Relaxed surfaces of Bi2GeO5 (Cmc21)

Miller indices refer to the conventional cell with roughly a = 15.7 Å, b = 5.5 Å, c = 5.4 Å. A slab's termination, or an adsorbate's site, needn't be the most stable one. Unless it was free, the lattice is the bulk crystal's, which may come from another functional.

A (100) slab (8 Bi, 4 Ge and 20 O atoms), relaxed in r2SCAN+rVV10 with the first 12 atoms held:
32
Lattice="5.3478 0 0 0 5.4769 0 0 0 30.0824" pbc="T T F"
O 0.448 0.937 12.642
O 3.122 4.54 12.642
Bi 2.693 1.221 13.758
Bi 0.019 4.256 13.758
O 4.137 0.057 15.021
O 1.463 5.42 15.021
O 1.463 2.682 15.061
O 4.137 2.795 15.061
Bi 0.019 1.518 16.324
Bi 2.693 3.959 16.324
O 3.122 1.801 17.44
O 0.448 3.676 17.44
O 4.489 0.586 7.48
O 1.815 4.891 7.48
Bi 2.667 1.028 8.383
Bi 5.341 4.449 8.383
O 0.732 0.522 9.841
O 3.406 4.955 9.841
O 3.992 2.361 10.889
O 1.318 3.116 10.889
Ge 0.274 1.654 11.07
Ge 2.948 3.823 11.07
Ge 2.948 1.084 19.012
Ge 0.274 4.392 19.012
O 1.318 0.378 19.193
O 3.992 5.099 19.193
O 3.406 2.216 20.242
O 0.732 3.26 20.242
Bi 5.341 1.71 21.699
Bi 2.667 3.767 21.699
O 1.815 2.153 22.603
O 4.489 3.324 22.603

A (310) slab (20 Bi, 10 Ge and 50 O atoms), relaxed in r2SCAN+rVV10 with the first 32 atoms held:
80
Lattice="5.3478 0 0 0 11.35 0 0 0 34.2568" pbc="T T F"
O 3.122 4.332 13.495
O 1.126 2.339 13.689
Ge 2.836 2.723 14.056
Bi 2.693 6.665 14.176
O 1.463 8.621 14.24
Bi 2.693 10.417 14.208
O 4.137 8.703 14.319
O 0.448 5.689 14.788
O 3.122 2.24 15.69
O 1.463 10.575 16.159
O 4.137 10.658 16.237
Bi 0.019 1.264 16.302
Bi 0.019 8.862 16.27
Ge 0.162 5.206 16.422
O 3.8 5.59 16.789
O 0.448 3.596 16.983
O 3.122 8.296 17.274
O 1.126 6.303 17.468
Ge 2.836 6.687 17.835
O 1.463 1.235 18.019
Bi 2.693 3.031 17.987
Bi 2.693 10.629 17.955
O 4.137 1.317 18.098
O 0.448 9.653 18.567
O 3.122 6.204 19.469
O 1.463 3.19 19.938
Bi 0.019 1.476 20.049
O 4.137 3.272 20.016
Bi 0.019 5.228 20.081
Ge 0.162 9.17 20.201
O 3.8 9.554 20.568
O 0.448 7.561 20.762
O 0.165 9.964 7.614
O 1.5 2.698 8.627
O 4.243 2.616 8.677
Bi 0.151 4.393 8.662
Bi 0.11 0.798 8.89
Ge 0.245 8.841 8.873
O 0.782 7.209 9.111
O 3.933 8.789 9.646
O 3.393 0.303 9.762
O 1.2 9.819 10.145
Bi 2.8 2.721 10.299
Ge 2.939 10.08 10.346
O 1.45 4.68 10.389
O 4.138 4.71 10.389
Bi 2.631 6.518 10.466
O 0.51 1.552 11.009
O 3.204 9.739 12.033
O 1.47 6.601 12.337
Bi 5.32 4.905 12.436
O 4.115 6.691 12.412
Bi 5.337 8.736 12.517
Ge 0.166 1.211 12.672
O 3.82 1.656 12.994
O 0.42 10.966 13.287
O 3.093 0.927 20.97
O 1.146 10.237 21.263
Ge 2.84 10.682 21.585
Bi 2.663 3.157 21.74
O 1.441 5.202 21.845
Bi 2.646 6.988 21.821
O 4.144 5.292 21.92
O 0.53 2.154 22.224
O 3.184 10.341 23.248
Bi 5.305 5.375 23.791
Ge 0.265 1.813 23.911
O 1.464 7.182 23.868
O 4.124 7.213 23.868
Bi 0.127 9.172 23.958
O 3.874 2.074 24.112
O 0.719 0.24 24.495
O 1.259 3.103 24.611
O 3.456 4.684 25.146
Ge 2.919 3.051 25.384
Bi 2.784 11.095 25.367
Bi 2.825 7.5 25.595
O 4.174 9.195 25.63
O 1.569 9.277 25.58
O 2.839 1.929 26.643
